Relaxed crystal structures

RbV3(SO4)2(OH)6 (R-3m), relaxed in r2SCAN+U:
{"group": "R-3m", "cell": {"a": 7.286, "c": 18.001}, "sites": [["Rb", "3a", 0, 0, 0], ["V", "9d", 0.5, 0, 0.5], ["H", "18h", 0.1404, 0.8596, 0.5602], ["S", "6c", 0, 0, 0.3033], ["O", "6c", 0, 0, 0.3845], ["O", "18h", 0.1109, 0.8891, 0.7248], ["O", "18h", 0.1293, 0.8707, 0.1371]]}

Ba10LaVO13 (P4mm), relaxed in r2SCAN+U:
{"group": "P4mm", "cell": {"a": 3.909, "c": 31.808}, "sites": [["V", "1a", 0, 0, 0], ["O", "2c", 0.5, 0, 0.0043], ["La", "1b", 0.5, 0.5, 0.0571], ["O", "1a", 0, 0, 0.0672], ["Ba", "1a", 0, 0, 0.1453], ["O", "1b", 0.5, 0.5, 0.1336], ["Ba", "1b", 0.5, 0.5, 0.236], ["O", "1a", 0, 0, 0.2337], ["Ba", "1a", 0, 0, 0.323], ["O", "1b", 0.5, 0.5, 0.3177], ["Ba", "1b", 0.5, 0.5, 0.4114], ["O", "1a", 0, 0, 0.4074], ["Ba", "1a", 0, 0, 0.4992], ["O", "1b", 0.5, 0.5, 0.4946], ["Ba", "1b", 0.5, 0.5, 0.5872], ["O", "1a", 0, 0, 0.5828], ["Ba", "1a", 0, 0, 0.6751], ["O", "1b", 0.5, 0.5, 0.6706], ["Ba", "1b", 0.5, 0.5, 0.763], ["O", "1a", 0, 0, 0.7586], ["Ba", "1a", 0, 0, 0.8508], ["O", "1b", 0.5, 0.5, 0.8466], ["Ba", "1b", 0.5, 0.5, 0.9379], ["O", "1a", 0, 0, 0.9328]]}

K6Lu5VO12 (R3m), relaxed in r2SCAN+U:
{"group": "R3m", "cell": {"a": 3.365, "c": 111.338}, "sites": [["V", "3a", 0, 0, 0], ["O", "3a", 0, 0, 0.015], ["K", "3a", 0, 0, 0.3638], ["O", "3a", 0, 0, 0.7151], ["Lu", "3a", 0, 0, 0.0585], ["O", "3a", 0, 0, 0.4022], ["K", "3a", 0, 0, 0.7527], ["O", "3a", 0, 0, 0.1039], ["Lu", "3a", 0, 0, 0.4473], ["O", "3a", 0, 0, 0.7911], ["K", "3a", 0, 0, 0.1416], ["O", "3a", 0, 0, 0.4928], ["Lu", "3a", 0, 0, 0.8362], ["O", "3a", 0, 0, 0.18], ["K", "3a", 0, 0, 0.5305], ["O", "3a", 0, 0, 0.8817], ["Lu", "3a", 0, 0, 0.2251], ["O", "3a", 0, 0, 0.5689], ["K", "3a", 0, 0, 0.9194], ["O", "3a", 0, 0, 0.2706], ["Lu", "3a", 0, 0, 0.614], ["O", "3a", 0, 0, 0.9578], ["K", "3a", 0, 0, 0.3083], ["O", "3a", 0, 0, 0.6593]]}

Ba11VO13 (P4/mmm), relaxed in r2SCAN+U:
{"group": "P4/mmm", "cell": {"a": 3.955, "c": 31.396}, "sites": [["Ba", "1a", 0, 0, 0], ["Ba", "2g", 0, 0, 0.1755], ["Ba", "2g", 0, 0, 0.3506], ["Ba", "2h", 0.5, 0.5, 0.0877], ["Ba", "2h", 0.5, 0.5, 0.2633], ["Ba", "2h", 0.5, 0.5, 0.4404], ["V", "1b", 0, 0, 0.5], ["O", "1c", 0.5, 0.5, 0], ["O", "2e", 0, 0.5, 0.5], ["O", "2g", 0, 0, 0.0879], ["O", "2g", 0, 0, 0.2639], ["O", "2g", 0, 0, 0.4393], ["O", "2h", 0.5, 0.5, 0.1751], ["O", "2h", 0.5, 0.5, 0.3495]]}

Ra11VO13 (P4/mmm), relaxed in r2SCAN+U:
{"group": "P4/mmm", "cell": {"a": 4.066, "c": 32.531}, "sites": [["Ra", "1a", 0, 0, 0], ["Ra", "2g", 0, 0, 0.1757], ["Ra", "2g", 0, 0, 0.3512], ["Ra", "2h", 0.5, 0.5, 0.0879], ["Ra", "2h", 0.5, 0.5, 0.2637], ["Ra", "2h", 0.5, 0.5, 0.4413], ["V", "1b", 0, 0, 0.5], ["O", "1c", 0.5, 0.5, 0], ["O", "2e", 0, 0.5, 0.5], ["O", "2g", 0, 0, 0.0882], ["O", "2g", 0, 0, 0.2653], ["O", "2g", 0, 0, 0.4422], ["O", "2h", 0.5, 0.5, 0.1749], ["O", "2h", 0.5, 0.5, 0.3488]]}

Ra11VO13 (Pm), relaxed in r2SCAN+U:
{"group": "Pm", "cell": {"a": 5.721, "b": 5.745, "c": 16.776, "beta": 89.98}, "sites": [["Ra", "1a", 0.96, 0, 0], ["V", "1b", 0.5117, 0.5, 0.0275], ["O", "1b", 0.8122, 0.5, 0.0034], ["O", "2c", 0.345, 0.2466, 0.007], ["Ra", "1a", 0.4732, 0, 0.1537], ["Ra", "1b", 0.0084, 0.5, 0.1559], ["O", "1a", -0.0313, 0, 0.1632], ["O", "1b", 0.5237, 0.5, 0.1398], ["Ra", "1a", -0.0213, 0, 0.3293], ["Ra", "1b", 0.4893, 0.5, 0.3276], ["O", "1a", 0.4663, 0, 0.3184], ["O", "1b", -0.012, 0.5, 0.3191], ["Ra", "1a", 0.4816, 0, 0.5016], ["Ra", "1b", -0.013, 0.5, 0.5014], ["O", "1a", -0.0215, 0, 0.499], ["O", "1b", 0.4918, 0.5, 0.4835], ["Ra", "1a", -0.0204, 0, 0.6735], ["Ra", "1b", 0.4876, 0.5, 0.67], ["O", "1a", 0.4726, 0, 0.6675], ["O", "1b", -0.0108, 0.5, 0.6668], ["Ra", "1a", 0.4753, 0, 0.8475], ["Ra", "1b", -0.0046, 0.5, 0.8445], ["O", "1a", -0.0171, 0, 0.8382], ["O", "1b", 0.505, 0.5, 0.821]]}

Ra11VO13 (P4/mmm), relaxed in r2SCAN+U:
{"group": "P4/mmm", "cell": {"a": 4.064, "c": 65.06}, "sites": [["O", "1a", 0, 0, 0], ["Ra", "1c", 0.5, 0.5, 0], ["V", "2g", 0, 0, 0.0307], ["O", "4i", 0, 0.5, 0.0307], ["O", "2g", 0, 0, 0.0589], ["Ra", "2h", 0.5, 0.5, 0.0592], ["Ra", "2g", 0, 0, 0.1047], ["O", "2h", 0.5, 0.5, 0.1061], ["Ra", "2h", 0.5, 0.5, 0.1485], ["O", "2g", 0, 0, 0.1475], ["Ra", "2g", 0, 0, 0.1925], ["O", "2h", 0.5, 0.5, 0.1931], ["Ra", "2h", 0.5, 0.5, 0.2364], ["O", "2g", 0, 0, 0.2361], ["Ra", "2g", 0, 0, 0.2804], ["O", "2h", 0.5, 0.5, 0.2806], ["Ra", "2h", 0.5, 0.5, 0.3243], ["O", "2g", 0, 0, 0.3242], ["Ra", "2g", 0, 0, 0.3682], ["O", "2h", 0.5, 0.5, 0.3683], ["Ra", "2h", 0.5, 0.5, 0.4122], ["O", "2g", 0, 0, 0.4121], ["Ra", "2g", 0, 0, 0.4561], ["O", "2h", 0.5, 0.5, 0.4561], ["Ra", "1d", 0.5, 0.5, 0.5], ["O", "1b", 0, 0, 0.5]]}
